Relaxed structures: Pm-3m TiRu(111) on Pnma Sb2S3(100)

5 cells of TiRu(111) on 2 of Sb2S3(100), with [1-21] along [010]; the film is strained by +3.6% and +2.3% in the plane and −2.3% along its normal. The learned potential PET-MAD placed the film on the substrate, for up to three pairs of terminations. DFT then relaxed up to 6 Å on each side of the interface, with the rest of the substrate held and the rest of the film rigid, and the same atoms of each slab alone.

The interface (35 Ru, 48 S, 32 Sb and 35 Ti atoms), relaxed in r2SCAN+rVV10:
150
Lattice="-7.6777 0 0 -3.8389 -11.2201 0 0 0 48" pbc="T T F"
S -10.566 -9.139 6.941
S -6.727 -9.139 6.941
Sb -8.645 -10.792 7.63
Sb -4.806 -10.792 7.63
S -8.645 -6.275 7.682
S -4.806 -6.275 7.682
S -6.722 -1.448 8.758
S -2.883 -1.448 8.758
Sb -6.726 -7.391 8.869
Sb -2.887 -7.391 8.869
Sb -8.642 -3.622 9.618
Sb -4.803 -3.622 9.618
S -8.642 -9.914 9.901
S -4.803 -9.914 9.901
S -6.724 -4.971 10.652
S -2.885 -4.971 10.652
Sb -6.729 -0.419 10.993
Sb -2.89 -0.419 10.993
S -4.805 -2.197 11.669
S -0.966 -2.197 11.669
S -6.718 -7.751 12.671
S -2.879 -7.751 12.671
Sb -8.637 -5.997 13.324
Sb -4.799 -5.997 13.324
S -8.637 -10.539 13.595
S -4.799 -10.539 13.595
S -6.718 -4.241 14.444
S -2.879 -4.241 14.444
Sb -10.557 -9.272 14.689
Sb -6.718 -9.272 14.689
Sb -4.799 -1.948 15.345
Sb -0.96 -1.948 15.345
S -8.637 -6.979 15.589
S -4.799 -6.979 15.589
S -6.718 -0.681 16.438
S -2.879 -0.681 16.438
Sb -6.718 -5.224 16.71
Sb -2.879 -5.224 16.71
S -8.637 -3.47 17.362
S -4.799 -3.47 17.362
S -10.557 -9.08 18.393
S -6.718 -9.08 18.393
Sb -8.637 -10.834 19.045
Sb -4.799 -10.834 19.045
S -8.637 -6.291 19.317
S -4.799 -6.291 19.317
S -6.718 -1.369 20.166
S -2.879 -1.369 20.166
Sb -6.718 -7.558 20.41
Sb -2.879 -7.558 20.41
Sb -8.637 -3.662 21.066
Sb -4.799 -3.662 21.066
S -8.637 -9.851 21.311
S -4.799 -9.851 21.311
S -6.718 -4.929 22.16
S -2.879 -4.929 22.16
Sb -6.718 -0.387 22.431
Sb -2.879 -0.387 22.431
S -4.799 -2.14 23.084
S -0.96 -2.14 23.084
S -6.628 -7.788 24.239
S -10.268 -7.978 24.334
Sb -4.557 -5.485 24.902
S -4.724 -10.631 25.119
Sb -8.214 -6.04 25.075
S -8.4 -10.964 25.328
S -2.915 -3.674 25.498
S -6.48 -4.363 25.923
Sb -6.688 -9.335 26.162
Sb -0.977 -1.49 26.374
Sb -10.521 -8.675 26.576
Sb -3.828 -1.746 26.725
S -4.267 -6.661 27.095
S -8.451 -7.352 27.327
S -5.515 -8.364 29.026
S -1.507 -0.68 28.952
Sb -7.107 -5.033 29.183
Sb -3.099 -4.015 29.293
S -8.057 -10.089 29.456
Ti -4.626 -6.237 29.593
S -6.152 -1.791 29.569
Ti -7.715 -7.758 29.908
Ti -3.798 -1.176 29.943
Ti -8.307 -2.787 30.051
Ti -4.246 -10.029 30.292
Ru -5.366 -3.498 31.022
Ru -9.639 -9.996 31.124
Ru -9.245 -5.528 31.068
Ru -5.465 -7.896 31.278
Ru -1.658 -0.962 31.318
Ti -2.852 -7.744 31.828
Ti -6.651 -1.052 31.839
Ti -6.877 -10.057 31.858
Ti -6.719 -5.595 31.922
Ti -2.901 -3.354 31.99
Ru -8.02 -7.807 32.74
Ru -8.001 -3.283 32.742
Ru -4.184 -1.116 32.749
Ru -4.247 -10.04 32.848
Ru -4.174 -5.607 32.765
Ti -9.356 -10.039 33.608
Ti -9.307 -5.577 33.575
Ti -5.487 -3.332 33.562
Ti -5.467 -7.827 33.721
Ti -1.611 -1.064 33.721
Ru -6.8 -10.066 34.486
Ru -2.9 -7.808 34.485
Ru -6.767 -5.559 34.486
Ru -2.92 -3.337 34.499
Ru -6.742 -1.088 34.49
Ti -4.21 -10.063 35.338
Ti -8.049 -7.819 35.338
Ti -4.21 -5.575 35.338
Ti -8.049 -3.331 35.338
Ti -4.21 -1.087 35.338
Ru -9.328 -10.063 36.202
Ru -5.49 -7.819 36.202
Ru -9.328 -5.575 36.202
Ru -5.49 -3.331 36.202
Ru -1.651 -1.087 36.202
Ti -6.778 -10.063 37.1
Ti -2.939 -7.819 37.1
Ti -6.778 -5.575 37.1
Ti -2.939 -3.331 37.1
Ti -6.778 -1.087 37.1
Ru -4.219 -10.062 37.928
Ru -8.058 -7.819 37.928
Ru -4.219 -5.574 37.928
Ru -8.058 -3.33 37.928
Ru -4.219 -1.086 37.928
Ti -9.346 -10.064 38.85
Ti -5.507 -7.82 38.85
Ti -9.346 -5.576 38.85
Ti -5.507 -3.332 38.85
Ti -1.668 -1.088 38.85
Ru -6.784 -10.062 39.61
Ru -2.945 -7.818 39.61
Ru -6.784 -5.574 39.61
Ru -2.945 -3.329 39.61
Ru -6.784 -1.085 39.61
Ti -4.231 -10.065 40.493
Ti -8.07 -7.821 40.493
Ti -4.231 -5.577 40.493
Ti -8.07 -3.333 40.493
Ti -4.231 -1.089 40.493
Ru -9.357 -10.061 41.115
Ru -5.518 -7.817 41.115
Ru -9.357 -5.573 41.115
Ru -5.518 -3.329 41.115
Ru -1.679 -1.085 41.115

The strained slab of Pm-3m TiRu(111) alone (35 Ru and 35 Ti atoms), relaxed in r2SCAN+rVV10:
70
Lattice="-7.6777 0 0 -3.8389 -11.2201 0 0 0 24" pbc="T T F"
Ti -4.156 -10.084 6.613
Ti -7.995 -7.84 6.613
Ti -4.156 -5.596 6.613
Ti -7.995 -3.352 6.613
Ti -4.156 -1.108 6.613
Ru -9.282 -10.08 7.417
Ru -5.443 -7.836 7.417
Ru -9.282 -5.592 7.417
Ru -5.443 -3.348 7.417
Ru -1.604 -1.104 7.417
Ti -6.726 -10.078 8.109
Ti -2.888 -7.834 8.109
Ti -6.726 -5.59 8.109
Ti -2.888 -3.346 8.109
Ti -6.726 -1.102 8.109
Ru -4.17 -10.08 9.011
Ru -8.009 -7.836 9.011
Ru -4.17 -5.592 9.011
Ru -8.009 -3.348 9.011
Ru -4.17 -1.104 9.011
Ti -9.294 -10.081 9.894
Ti -5.455 -7.837 9.894
Ti -9.294 -5.593 9.894
Ti -5.455 -3.349 9.894
Ti -1.616 -1.105 9.894
Ru -6.742 -10.081 10.746
Ru -2.903 -7.837 10.746
Ru -6.742 -5.593 10.746
Ru -2.903 -3.349 10.746
Ru -6.742 -1.105 10.746
Ti -4.191 -10.082 11.606
Ti -8.029 -7.838 11.606
Ti -4.191 -5.594 11.606
Ti -8.029 -3.35 11.606
Ti -4.191 -1.106 11.606
Ru -9.309 -10.082 12.47
Ru -5.47 -7.838 12.47
Ru -9.309 -5.594 12.47
Ru -5.47 -3.35 12.47
Ru -1.631 -1.106 12.47
Ti -6.758 -10.083 13.368
Ti -2.919 -7.839 13.368
Ti -6.758 -5.595 13.368
Ti -2.919 -3.351 13.368
Ti -6.758 -1.107 13.368
Ru -4.2 -10.082 14.196
Ru -8.038 -7.838 14.196
Ru -4.2 -5.594 14.196
Ru -8.038 -3.35 14.196
Ru -4.199 -1.106 14.196
Ti -9.327 -10.084 15.118
Ti -5.488 -7.84 15.118
Ti -9.327 -5.596 15.118
Ti -5.488 -3.352 15.118
Ti -1.649 -1.107 15.118
Ru -6.765 -10.081 15.878
Ru -2.926 -7.837 15.878
Ru -6.765 -5.593 15.878
Ru -2.926 -3.349 15.878
Ru -6.765 -1.105 15.878
Ti -4.212 -10.085 16.761
Ti -8.051 -7.841 16.761
Ti -4.212 -5.597 16.761
Ti -8.051 -3.353 16.761
Ti -4.212 -1.109 16.761
Ru -9.338 -10.081 17.383
Ru -5.499 -7.837 17.383
Ru -9.338 -5.593 17.383
Ru -5.499 -3.349 17.383
Ru -1.66 -1.105 17.383

The interface (35 Ru, 48 S, 32 Sb and 35 Ti atoms), relaxed in r2SCAN+rVV10:
150
Lattice="-7.6777 0 0 -3.8389 -11.2201 0 0 0 48" pbc="T T F"
S -10.566 -9.139 6.886
S -6.727 -9.139 6.886
Sb -8.645 -10.792 7.575
Sb -4.806 -10.792 7.575
S -8.645 -6.275 7.627
S -4.806 -6.275 7.627
S -6.722 -1.448 8.702
S -2.883 -1.448 8.702
Sb -6.726 -7.391 8.814
Sb -2.887 -7.391 8.814
Sb -8.642 -3.622 9.563
Sb -4.803 -3.622 9.563
S -8.642 -9.914 9.846
S -4.803 -9.914 9.846
S -6.724 -4.971 10.597
S -2.885 -4.971 10.597
Sb -6.729 -0.419 10.938
Sb -2.89 -0.419 10.938
S -4.805 -2.197 11.614
S -0.966 -2.197 11.614
S -6.718 -7.751 12.616
S -2.879 -7.751 12.616
Sb -8.637 -5.997 13.268
Sb -4.799 -5.997 13.268
S -8.637 -10.539 13.54
S -4.799 -10.539 13.54
S -6.718 -4.241 14.389
S -2.879 -4.241 14.389
Sb -10.557 -9.272 14.634
Sb -6.718 -9.272 14.634
Sb -4.799 -1.948 15.289
Sb -0.96 -1.948 15.289
S -8.637 -6.979 15.534
S -4.799 -6.979 15.534
S -6.718 -0.681 16.383
S -2.879 -0.681 16.383
Sb -6.718 -5.224 16.655
Sb -2.879 -5.224 16.655
S -8.637 -3.47 17.307
S -4.799 -3.47 17.307
S -10.557 -9.08 18.338
S -6.718 -9.08 18.338
Sb -8.637 -10.834 18.99
Sb -4.799 -10.834 18.99
S -8.637 -6.291 19.262
S -4.799 -6.291 19.262
S -6.718 -1.369 20.11
S -2.879 -1.369 20.11
Sb -6.718 -7.558 20.355
Sb -2.879 -7.558 20.355
Sb -8.637 -3.662 21.011
Sb -4.799 -3.662 21.011
S -8.637 -9.851 21.256
S -4.799 -9.851 21.256
S -6.718 -4.929 22.104
S -2.879 -4.929 22.104
Sb -6.718 -0.387 22.376
Sb -2.879 -0.387 22.376
S -4.799 -2.14 23.029
S -0.96 -2.14 23.029
S -10.416 -8.175 23.943
S -6.62 -7.885 24.049
Sb -8.648 -6.486 24.497
Sb -4.739 -5.811 25.023
S -4.703 -10.754 25.185
S -8.394 -10.812 25.304
Sb -5.471 -2.473 25.765
S -6.764 -4.616 25.877
Sb -10.451 -9.334 26.108
Sb -6.538 -9.308 26.134
S -3.455 -3.708 26.077
S -4.561 -7.266 26.949
S -8.552 -7.198 26.875
Sb -1.807 -1.069 28.292
S -5.905 -2.516 28.542
Sb -5.914 -5.003 29.055
Sb -9.942 -6.996 29.204
S -9.583 -10.763 29.446
S -2.148 -3.227 29.475
S -6.037 -9.075 29.573
Ru -7.627 -2.46 30.148
Ru -7.324 -7.03 30.236
Ru -3.595 -9.193 30.263
Ru -3.531 -4.882 30.27
Ru -3.425 -0.071 30.252
Ti -4.787 -2.407 30.672
Ti -8.615 -9.121 30.859
Ti -4.777 -7.008 30.93
Ti -8.564 -4.801 30.888
Ti -0.978 -0.211 30.879
Ru -6.066 -0.245 31.717
Ru -6.079 -4.718 31.808
Ru -2.295 -2.475 31.754
Ru -6.071 -9.207 31.896
Ru -9.907 -6.982 31.915
Ti -7.327 -2.47 32.6
Ti -3.497 -9.221 32.714
Ti -7.345 -6.963 32.713
Ti -3.544 -4.709 32.698
Ti -3.524 -0.253 32.678
Ru -8.633 -9.224 33.528
Ru -4.801 -6.973 33.532
Ru -8.641 -4.709 33.501
Ru -4.814 -2.466 33.483
Ru -0.955 -0.244 33.517
Ti -6.091 -9.22 34.444
Ti -9.924 -6.963 34.413
Ti -6.098 -4.702 34.393
Ti -2.241 -2.483 34.388
Ti -6.082 -0.253 34.4
Ru -3.537 -9.213 35.242
Ru -7.376 -6.969 35.242
Ru -3.537 -4.725 35.242
Ru -7.376 -2.481 35.242
Ru -3.537 -0.237 35.242
Ti -8.655 -9.213 36.106
Ti -4.816 -6.969 36.106
Ti -8.655 -4.725 36.106
Ti -4.817 -2.481 36.106
Ti -0.978 -0.237 36.106
Ru -6.101 -9.213 36.979
Ru -9.94 -6.969 36.979
Ru -6.101 -4.725 36.979
Ru -2.262 -2.481 36.979
Ru -6.101 -0.237 36.979
Ti -3.547 -9.212 37.865
Ti -7.386 -6.968 37.865
Ti -3.547 -4.724 37.865
Ti -7.386 -2.48 37.865
Ti -3.547 -0.236 37.865
Ru -8.668 -9.213 38.71
Ru -4.829 -6.969 38.71
Ru -8.668 -4.724 38.71
Ru -4.829 -2.481 38.71
Ru -0.99 -0.237 38.71
Ti -6.112 -9.211 39.63
Ti -9.951 -6.967 39.63
Ti -6.112 -4.723 39.63
Ti -2.274 -2.479 39.63
Ti -6.112 -0.235 39.63
Ru -3.554 -9.214 40.287
Ru -7.393 -6.97 40.287
Ru -3.554 -4.726 40.287
Ru -7.393 -2.482 40.287
Ru -3.554 -0.238 40.287
Ti -8.686 -9.21 41.109
Ti -4.848 -6.966 41.109
Ti -8.686 -4.722 41.109
Ti -4.848 -2.478 41.109
Ti -1.009 -0.234 41.109

The strained slab of Pm-3m TiRu(111) alone (35 Ru and 35 Ti atoms), relaxed in r2SCAN+rVV10:
70
Lattice="-7.6777 0 0 -3.8389 -11.2201 0 0 0 24" pbc="T T F"
Ru -3.582 -9.173 6.628
Ru -7.42 -6.91 6.627
Ru -3.58 -4.687 6.63
Ru -7.418 -2.438 6.629
Ru -3.583 -0.218 6.627
Ti -8.683 -9.171 7.284
Ti -4.856 -6.932 7.286
Ti -8.697 -4.68 7.286
Ti -4.857 -2.443 7.286
Ti -1.018 -0.193 7.286
Ru -6.143 -9.174 8.119
Ru -9.981 -6.932 8.123
Ru -6.141 -4.684 8.124
Ru -2.301 -2.442 8.124
Ru -6.142 -0.195 8.123
Ti -3.578 -9.171 8.924
Ti -7.423 -6.924 8.924
Ti -3.584 -4.684 8.924
Ti -7.423 -2.438 8.924
Ti -3.585 -0.198 8.924
Ru -8.698 -9.171 9.824
Ru -4.861 -6.928 9.825
Ru -8.7 -4.683 9.826
Ru -4.861 -2.439 9.826
Ru -1.023 -0.194 9.825
Ti -6.145 -9.172 10.667
Ti -9.984 -6.927 10.668
Ti -6.145 -4.683 10.668
Ti -2.307 -2.44 10.668
Ti -6.145 -0.196 10.668
Ru -3.592 -9.173 11.544
Ru -7.431 -6.929 11.544
Ru -3.592 -4.685 11.544
Ru -7.431 -2.441 11.544
Ru -3.592 -0.197 11.544
Ti -8.711 -9.173 12.408
Ti -4.872 -6.929 12.408
Ti -8.711 -4.685 12.408
Ti -4.872 -2.441 12.408
Ti -1.033 -0.197 12.408
Ru -6.157 -9.173 13.281
Ru -9.995 -6.929 13.281
Ru -6.157 -4.685 13.281
Ru -2.318 -2.441 13.281
Ru -6.157 -0.197 13.281
Ti -3.602 -9.172 14.167
Ti -7.441 -6.928 14.167
Ti -3.602 -4.684 14.167
Ti -7.441 -2.44 14.167
Ti -3.602 -0.196 14.167
Ru -8.723 -9.172 15.012
Ru -4.884 -6.928 15.012
Ru -8.723 -4.684 15.012
Ru -4.884 -2.44 15.012
Ru -1.046 -0.196 15.012
Ti -6.168 -9.171 15.932
Ti -10.007 -6.927 15.932
Ti -6.168 -4.683 15.932
Ti -2.329 -2.439 15.932
Ti -6.168 -0.195 15.932
Ru -3.609 -9.174 16.589
Ru -7.448 -6.929 16.589
Ru -3.609 -4.685 16.589
Ru -7.448 -2.441 16.589
Ru -3.609 -0.197 16.589
Ti -8.742 -9.17 17.411
Ti -4.903 -6.926 17.411
Ti -8.742 -4.682 17.411
Ti -4.903 -2.438 17.411
Ti -1.064 -0.194 17.411
